Relaxed crystal structures

GeSiO4 (Cmmm), relaxed in r2SCAN:
{"group": "Cmmm", "cell": {"a": 6.111, "b": 6.045, "c": 2.77}, "sites": [["Ge", "2a", 0, 0, 0], ["Si", "2c", 0.5, 0, 0.5], ["O", "4g", 0.3138, 0, 0], ["O", "4j", 0, 0.203, 0.5]]}

AlGe2AsO8 (Immm), relaxed in r2SCAN:
{"group": "Immm", "cell": {"a": 6.199, "b": 6.211, "c": 5.698}, "sites": [["Al", "2a", 0, 0, 0], ["As", "2c", 0.5, 0.5, 0], ["Ge", "4j", 0.5, 0, 0.2403], ["O", "4e", 0.3016, 0, 0], ["O", "4f", 0.1931, 0.5, 0], ["O", "8l", 0, 0.191, 0.2587]]}
